Relaxed surfaces of CaNb3O6 (Immm)

Miller indices refer to the conventional cell with roughly a = 6.7 Å, b = 7.1 Å, c = 10.3 Å. A slab's termination, or an adsorbate's site, needn't be the most stable one. Unless it was free, the lattice is the bulk crystal's, which may come from another functional.

A (101) slab with CO added as an adsorbate (CCa8Nb24O49), relaxed in RPBE with the first 52 atoms held:
82
Lattice="7.1836 0 0 0.0356 12.4226 0 0 0 25.32" pbc="T T F"
O 6.149 1.097 6.405
O 4.038 4.767 6.405
O 2.575 7.309 6.405
O 0.464 10.978 6.405
O 1.92 1.106 6.602
O 5.53 7.317 6.602
Ca 4.01 2.309 6.994
Ca 0.436 8.52 6.994
Nb 0.333 2.007 7.462
Nb 5.511 5.493 7.462
Nb 2.473 5.558 7.473
Nb 3.943 8.218 7.462
Nb 1.937 11.704 7.462
Nb 6.083 11.77 7.473
O 6.091 3.507 7.708
O 1.882 3.583 7.72
O 0.469 6.039 7.721
O 2.517 9.718 7.708
O 5.491 9.795 7.72
O 4.078 12.25 7.721
O 3.645 2.099 9.386
O 0.071 8.31 9.386
O 0.672 2.022 9.463
O 5.694 5.779 9.462
O 4.282 8.233 9.463
O 2.12 11.99 9.462
Nb 0.066 0.039 9.677
Nb 3.675 6.25 9.677
Nb 4.161 0.121 9.768
Nb 2.195 3.538 9.768
Nb 0.587 6.333 9.768
Nb 5.805 9.749 9.768
Ca 5.639 3.246 10.031
Ca 2.065 9.458 10.031
O 0.531 4.441 10.484
O 4.141 10.652 10.484
O 5.76 0.818 10.829
O 3.601 4.571 10.829
O 2.186 7.029 10.829
O 7.21 10.782 10.829
O 3.571 0.42 11.991
O 2.156 2.878 11.991
O 7.181 6.631 11.991
O 5.766 9.09 11.991
O 5.225 3.008 12.336
O 1.651 9.219 12.336
Ca 0.118 4.203 12.789
Ca 3.727 10.414 12.789
Nb 5.17 1.117 13.052
Nb 3.561 3.911 13.052
Nb 1.596 7.328 13.052
Nb 7.171 10.123 13.052
Nb 2.082 1.203 13.136
Nb 5.686 7.367 13.132
O 0.066 1.647 13.351
O 2.116 5.349 13.423
O 3.713 7.883 13.408
O 1.532 11.639 13.371
O 5.709 11.564 13.435
O 5.12 5.449 13.464
O 1.71 7.654 15.04
O 5.289 1.424 15.092
O 3.843 3.867 15.075
O 6.909 3.914 15.083
O 0.298 10.074 15.077
O 3.257 10.143 15.151
Nb 3.276 1.879 15.35
Nb 0.247 1.992 15.348
Nb 3.841 8.146 15.401
Nb 6.866 8.075 15.364
Nb 1.842 11.644 15.366
Nb 5.404 5.353 15.638
Ca 5.365 11.357 15.842
Ca 1.748 5.143 15.879
O 0.24 0.128 16.206
O 3.188 0.134 16.408
O 1.732 2.675 16.418
O 3.711 6.504 16.372
O 5.341 8.934 16.401
O 6.918 6.402 16.472
C 5.268 4.414 17.547
O 5.107 3.888 18.577
